Relaxed point defects in ZnPLiS4 (I-4)

Each is one defect in a periodic cell, named by the atoms that it adds and removes. Nearby atoms may have rearranged, and its site needn't be the most stable one. Unless it was free, the lattice is the bulk crystal's, which may come from another functional.

Zn in place of one Li atom (Li15P16S64Zn17, charge +1), relaxed in r2SCAN:
112
Lattice="0 -10.8466 -9.5928 -10.8466 0 -9.5928 10.8466 0 -9.5928" pbc="T T T"
S 1.097 -9.373 -25.215
S 3.924 -9.7 -22.796
S -1.418 -9.643 -22.782
S 1.413 -6.624 -22.783
P 2.671 -10.8 -21.624
Li -5.432 -8.147 -21.581
Zn -0.001 -8.134 -21.578
P -2.672 -5.467 -21.621
P -2.666 -10.803 -21.542
P 2.662 -5.464 -21.543
S 1.513 -9.554 -20.381
S 7.007 -9.629 -20.378
S -1.515 -6.715 -20.378
S 1.564 -4.213 -20.368
S -3.784 -9.585 -20.348
S 3.783 -6.679 -20.349
Zn 5.412 -10.831 -19.177
Zn -5.413 -5.433 -19.177
Zn 5.409 -5.416 -19.183
Zn -0.021 -10.839 -19.102
Zn 0.016 -5.43 -19.1
S 4.182 -9.256 -17.968
S -6.637 -9.238 -18.016
S -1.244 -9.231 -17.951
S 9.614 -9.243 -18.034
S -4.185 -7.011 -17.969
S 1.241 -7.038 -17.952
S 6.636 -7.03 -18.016
S -1.244 -3.834 -17.978
S 4.188 -3.825 -17.987
S 1.225 -1.617 -18.016
P -5.423 -8.135 -16.785
P 5.42 -8.131 -16.786
P 0.001 -2.708 -16.789
P -0.001 -8.134 -16.738
Li -2.718 -5.418 -16.732
Li 2.721 -5.416 -16.748
S -4.329 -9.356 -15.558
S 6.549 -9.37 -15.594
S -6.55 -6.895 -15.593
S 4.328 -6.91 -15.558
S 9.748 -6.89 -15.623
S -4.321 -3.925 -15.554
S 1.105 -3.921 -15.558
S 6.54 -3.94 -15.585
S -1.123 -1.473 -15.604
S 4.309 -1.479 -15.586
S 1.111 -9.363 -15.539
S -1.112 -6.904 -15.539
Zn -8.144 -8.152 -14.467
Zn 8.143 -8.111 -14.468
Zn -2.721 -8.137 -14.366
Zn 2.72 -8.13 -14.367
Zn -2.699 -2.699 -14.392
Zn 2.718 -2.696 -14.388
Zn 8.131 -2.722 -14.387
S -1.495 -9.751 -13.197
S 3.948 -9.744 -13.203
S 6.922 -6.565 -13.202
S -3.951 -6.525 -13.202
S 1.494 -6.517 -13.197
S -6.986 -4.404 -13.217
S -1.493 -4.297 -13.197
S 3.956 -4.28 -13.186
S 9.393 -4.35 -13.222
S 1.451 -1.07 -13.224
S 6.89 -1.141 -13.183
S -3.862 -1.018 -13.218
Li -5.424 -2.711 -12.088
Li -5.417 -8.119 -11.986
Li -0.001 -8.133 -11.993
P -2.729 -5.409 -11.993
P 2.724 -5.406 -11.993
Li 0.014 -2.719 -12.002
P -8.12 -0.012 -11.991
P 8.121 -0.014 -11.991
Li 5.421 -2.709 -11.913
S 1.617 -9.632 -10.783
S -1.617 -6.634 -10.783
S 3.839 -6.636 -10.786
S 7.112 -4.27 -10.763
S -3.859 -4.179 -10.801
S 1.609 -4.186 -10.78
S -6.989 -1.242 -10.801
S -1.565 -1.21 -10.778
S 9.236 -1.233 -10.777
S 3.734 -1.148 -10.761
Zn -0.004 -5.411 -9.61
Zn -5.411 -0.004 -9.592
S 1.231 -7.023 -8.442
S -1.227 -3.803 -8.423
S 4.203 -3.814 -8.421
S -4.189 -1.595 -8.397
S 1.24 -1.586 -8.386
S 6.64 -1.606 -8.42
Li 2.713 -5.417 -7.251
Li 8.131 -0.002 -7.251
P -0.001 -8.132 -7.243
Li -2.72 -5.411 -7.241
P -5.423 -2.71 -7.196
P -0.002 -2.713 -7.196
P 5.421 -2.71 -7.192
Li -8.129 -0.009 -7.239
Li -2.723 -0.005 -7.155
Li 2.716 -0.003 -7.139
S 1.121 -3.949 -6.01
S -1.104 -1.498 -5.966
S 4.317 -1.496 -5.96
Zn 2.694 -2.723 -4.796
S 1.49 -1.125 -3.6
Li -0.016 -2.702 -2.403
Zn 0.002 -0.007 -0.016

One Li vacancy (Li15P16S64Zn16, charge -1), relaxed in r2SCAN:
111
Lattice="0 -10.8466 -9.5928 -10.8466 0 -9.5928 10.8466 0 -9.5928" pbc="T T T"
Li -2.707 -10.84 -26.358
P -0.001 -8.136 -26.364
S 1.113 -9.362 -25.167
Zn -2.662 -8.146 -23.898
Zn 2.66 -8.126 -23.898
S 3.933 -9.753 -22.798
S -1.458 -9.74 -22.733
S 1.458 -6.53 -22.735
P -2.711 -10.844 -21.609
Li 5.406 -8.147 -21.602
P -2.709 -5.426 -21.559
Li 0.011 -2.729 -21.575
S -3.848 -9.63 -20.39
S 1.602 -9.596 -20.434
S 7.022 -9.617 -20.374
S -1.603 -6.676 -20.435
S 3.848 -6.64 -20.392
S 1.616 -4.202 -20.37
Zn 0.008 -10.798 -19.267
Zn -0.01 -5.473 -19.267
Zn -5.425 -10.843 -19.192
Zn -0.003 0 -19.175
S -6.659 -9.258 -17.983
S -1.229 -9.249 -18
S 4.208 -9.24 -17.995
S 9.619 -9.248 -17.99
S -4.209 -7.032 -17.994
S 1.227 -7.023 -18.001
S 6.658 -7.015 -17.984
S -1.207 -3.844 -18.017
S 4.196 -3.823 -17.999
S 1.231 -1.598 -17.995
Li -2.711 -10.841 -16.81
Li 2.704 -10.843 -16.819
P -5.438 -8.136 -16.775
P 0 -8.136 -16.804
P 5.437 -8.136 -16.776
Li -8.14 -5.433 -16.763
Li -2.705 -5.429 -16.819
Li 2.709 -5.431 -16.809
Li 8.14 -5.426 -16.772
P 0 -2.726 -16.8
Li 2.705 0.001 -16.77
S -4.309 -9.365 -15.58
S 1.114 -9.361 -15.587
S 6.557 -9.341 -15.559
S -6.556 -6.93 -15.558
S -1.113 -6.91 -15.587
S 4.308 -6.907 -15.58
S 9.732 -6.909 -15.575
S -4.303 -3.941 -15.59
S 1.122 -3.945 -15.591
S 6.534 -3.936 -15.576
S -1.105 -1.499 -15.581
S 4.312 -1.49 -15.576
Zn -2.711 -8.133 -14.397
Zn 2.71 -8.138 -14.397
Zn -8.13 -2.716 -14.387
Zn -2.717 -2.707 -14.386
Zn 2.707 -2.714 -14.379
Zn 8.138 -2.711 -14.38
S -1.485 -9.73 -13.198
S 3.938 -9.734 -13.199
S -3.939 -6.538 -13.199
S 1.483 -6.542 -13.198
S 6.911 -6.519 -13.205
S -6.888 -4.29 -13.201
S -1.48 -4.312 -13.201
S 3.938 -4.32 -13.2
S 9.353 -4.29 -13.185
S -3.959 -1.133 -13.201
S 1.492 -1.137 -13.184
S 6.908 -1.105 -13.2
P -2.712 -10.843 -11.989
Li -0.001 -8.136 -11.995
Li 5.44 -8.124 -12.007
P -8.137 -5.426 -12.017
P -2.708 -5.424 -11.995
P 2.711 -5.429 -11.989
Li -5.423 -2.712 -11.988
Li -0.013 -2.696 -11.98
Li 5.423 -2.713 -12.001
P 2.707 0 -11.966
S 1.593 -9.621 -10.785
S 3.824 -6.654 -10.781
S -1.594 -6.65 -10.785
S -3.816 -4.2 -10.783
S 1.598 -4.2 -10.784
S 7.001 -4.179 -10.781
S -7.031 -1.225 -10.783
S -1.617 -1.222 -10.777
S 3.845 -1.246 -10.783
S 9.249 -1.225 -10.784
Zn -5.423 -5.427 -9.6
Zn 0.002 -5.425 -9.582
Zn 5.428 -5.419 -9.594
Zn 5.418 -0.005 -9.594
S 1.226 -7.023 -8.396
S -1.232 -3.827 -8.402
S 4.192 -3.832 -8.393
S -4.199 -1.602 -8.407
S 1.206 -1.581 -8.424
S 6.654 -1.593 -8.394
P -5.424 -2.714 -7.196
P -0.001 -2.699 -7.207
P 5.423 -2.713 -7.197
S 1.105 -3.926 -5.988
S -1.122 -1.479 -5.999
S 4.304 -1.484 -5.998
S 1.479 -1.112 -3.609
P 2.707 -0.001 -2.402
